Relaxed point defects in Ta2NbC2 (C2/c)

Each is one defect in a periodic cell, named by the atoms that it adds and removes. Nearby atoms may have rearranged, and its site needn't be the most stable one. Unless it was free, the lattice is the bulk crystal's, which may come from another functional.

One interstitial P atom (C28Nb14PTa28), relaxed in r2SCAN with the lattice free:
71
Lattice="0.0019 -9.3992 -0.0007 -9.0128 0.0014 -5.1358 1.1052 4.6986 -10.2352" pbc="T T T"
C -7.477 -5.525 -12.794
C -4.745 -3.919 -12.839
C -4.778 -0.773 -12.839
C -7.441 0.838 -12.797
Nb -6.607 -3.984 -11.564
Ta -3.906 -2.333 -11.564
Ta -6.608 -0.682 -11.563
Nb -3.887 0.72 -11.556
Ta -3.889 4.007 -11.556
Ta -6.591 2.367 -11.527
C -5.704 -5.475 -10.273
C -3.013 -3.927 -10.278
P -0.255 -2.347 -10.271
C -8.439 -0.782 -10.29
C -2.983 -0.762 -10.277
C -5.736 0.785 -10.27
C -0.275 0.819 -10.27
C -0.238 3.887 -10.273
Nb -7.568 -5.393 -9.014
Nb -2.116 -5.429 -8.984
Ta 0.66 -4.097 -8.959
Ta -4.84 -4.006 -8.996
Ta -7.567 -2.356 -9.005
Nb -4.841 -0.704 -8.997
Nb 0.654 -0.611 -8.951
Ta -7.57 0.687 -9.014
Ta -2.12 0.718 -8.981
Ta -4.839 2.343 -8.983
Ta 0.644 2.342 -8.973
Ta -2.22 -2.358 -8.91
C -3.967 -5.479 -7.715
C -6.662 -3.911 -7.729
C -1.197 -3.928 -7.706
C -6.692 -0.778 -7.729
C -1.231 -0.762 -7.702
C -3.938 0.787 -7.714
Ta -8.409 -7.032 -6.533
Nb -8.513 -3.962 -6.46
Ta -5.792 -2.334 -6.46
Ta -8.51 -0.71 -6.462
Ta -3.062 -7.034 -6.439
Ta -5.789 -5.384 -6.448
Ta -0.329 -5.392 -6.421
Nb -3.061 -3.997 -6.429
Ta -0.331 -2.334 -6.401
Ta -3.06 -0.678 -6.429
Nb -5.79 0.713 -6.445
Nb -0.33 0.72 -6.419
C -7.645 -8.628 -5.166
C -7.616 -5.463 -5.165
C -2.158 -5.483 -5.154
C -4.925 -3.916 -5.17
C 0.542 -3.909 -5.154
C -4.894 -0.776 -5.172
C -2.192 0.79 -5.153
Ta -4.021 -8.708 -3.881
Ta -6.723 -7.057 -3.879
Ta -1.285 -7.057 -3.906
Nb -4.021 -5.407 -3.88
Ta -6.741 -3.999 -3.887
Ta -1.287 -4 -3.887
Ta -4.04 -2.358 -3.916
Nb -6.743 -0.712 -3.887
Nb -1.288 -0.712 -3.888
C -0.419 -5.464 -2.602
C -3.152 -3.866 -2.649
C -3.189 -0.829 -2.645
C -0.387 0.77 -2.605
Nb -2.27 -8.781 -1.357
Ta -2.276 -5.294 -1.349
Ta -2.262 -2.334 -1.334
